Relaxed structures: Zn2V3MnO8

One point defect at a time was put into Zn2V3MnO8: O vacancy (site 3 of 3); V vacancy (site 1 of 2). The perfect cell has 28 atoms. Its lattice was held, and the atoms relaxed.

Zn2V3MnO8 (C2/m), spin-polarized, relaxed in PBEsol:
{"group": "C2/m", "cell": {"a": 10.103, "b": 5.799, "c": 5.977, "beta": 125.03}, "sites": [["Mn", "2a", 0, 0, 0], ["O", "4i", 0.2394, 0, 0.2616], ["O", "4i", 0.2434, 0, 0.7238], ["O", "8j", 0.0085, 0.2288, 0.2639], ["V", "2c", 0, 0, 0.5], ["V", "4f", 0.25, 0.25, 0.5], ["Zn", "4i", 0.1278, 0.5, 0.8787]]}

Zn2V3MnO8 (C2/m), spin-polarized, relaxed in r2SCAN:
{"group": "C2/m", "cell": {"a": 10.393, "b": 5.829, "c": 5.866, "beta": 123.81}, "sites": [["Mn", "2a", 0, 0, 0], ["O", "4i", 0.2376, 0, 0.723], ["O", "4i", 0.2455, 0.5, 0.7213], ["O", "8j", 0.0119, 0.2262, 0.2541], ["V", "2c", 0, 0, 0.5], ["V", "4f", 0.25, 0.25, 0.5], ["Zn", "4i", 0.1227, 0.5, 0.878]]}

A neutral O vacancy (site 3 of 3) in Zn2V3MnO8 (C2/m), 28-atom cell, spin-polarized, relaxed in PBEsol:
27
Lattice="0 -5.7991 0 -5.0505 2.8995 0.0899 -3.4146 0 -9.73" pbc="T T T"
Mn -3.41 -5.772 -9.66
Zn -4.86 -3.256 -8.881
O -6.889 -2.828 -8.455
O -4.26 -1.244 -8.485
O -6.852 0.067 -8.301
V -2.703 -4.362 -7.43
V -2.596 -1.305 -7.353
V -5.059 0.123 -7.357
O -3.264 -2.839 -6.182
O -6.007 -1.254 -6.158
O -3.427 0.069 -6.198
O -5.981 1.427 -6.171
Zn -5.082 -2.813 -5.386
Mn -6.778 0.013 -4.85
Zn -3.39 -0.032 -4.235
O -2.493 -1.627 -3.558
O -2.499 -4.278 -3.512
O -5.226 -0.041 -3.549
O -5.09 -2.93 -3.388
V -0.873 -4.312 -2.399
V -0.853 -1.57 -2.386
V -3.33 -2.947 -2.343
O -1.654 -2.952 -1.204
O -4.271 -1.621 -1.168
O -1.493 -0.026 -1.246
O -4.25 1.525 -1.212
Zn -3.316 -0.039 -0.519

A neutral V vacancy (site 1 of 2) in Zn2V3MnO8 (C2/m), 28-atom cell, spin-polarized, relaxed in PBEsol:
{"group": "C2/m", "cell": {"a": 10.103, "b": 5.799, "c": 10.312, "beta": 108.32}, "sites": [["Mn", "4i", 0.2493, 0.5, 0.7563], ["O", "4i", 0.1321, 0.5, 0.3913], ["O", "4i", 0.1333, 0.5, 0.8796], ["O", "4i", 0.1423, 0, 0.3749], ["O", "4i", 0.1438, 0, 0.8981], ["O", "8j", 0.1286, 0.2747, 0.6228], ["O", "8j", 0.152, 0.2339, 0.1336], ["V", "2d", 0, 0.5, 0.5], ["V", "4e", 0.25, 0.25, 0], ["V", "4f", 0.25, 0.25, 0.5], ["Zn", "4i", 0.065, 0, 0.7029], ["Zn", "4i", 0.0705, 0.5, 0.1879]]}

A neutral V vacancy (site 1 of 2) in Zn2V3MnO8 (C2/m), 28-atom cell, spin-polarized, relaxed in r2SCAN:
{"group": "C2/m", "cell": {"a": 10.393, "b": 5.829, "c": 10.487, "beta": 111.62}, "sites": [["Mn", "4i", 0.2462, 0, 0.2432], ["O", "4i", 0.1309, 0.5, 0.3916], ["O", "4i", 0.1354, 0.5, 0.8713], ["O", "4i", 0.1403, 0, 0.3679], ["O", "4i", 0.1447, 0, 0.8955], ["O", "8j", 0.1318, 0.2717, 0.6203], ["O", "8j", 0.153, 0.2366, 0.1307], ["V", "2d", 0, 0.5, 0.5], ["V", "4e", 0.25, 0.25, 0], ["V", "4f", 0.25, 0.25, 0.5], ["Zn", "4i", 0.0676, 0, 0.6977], ["Zn", "4i", 0.0704, 0.5, 0.1863]]}
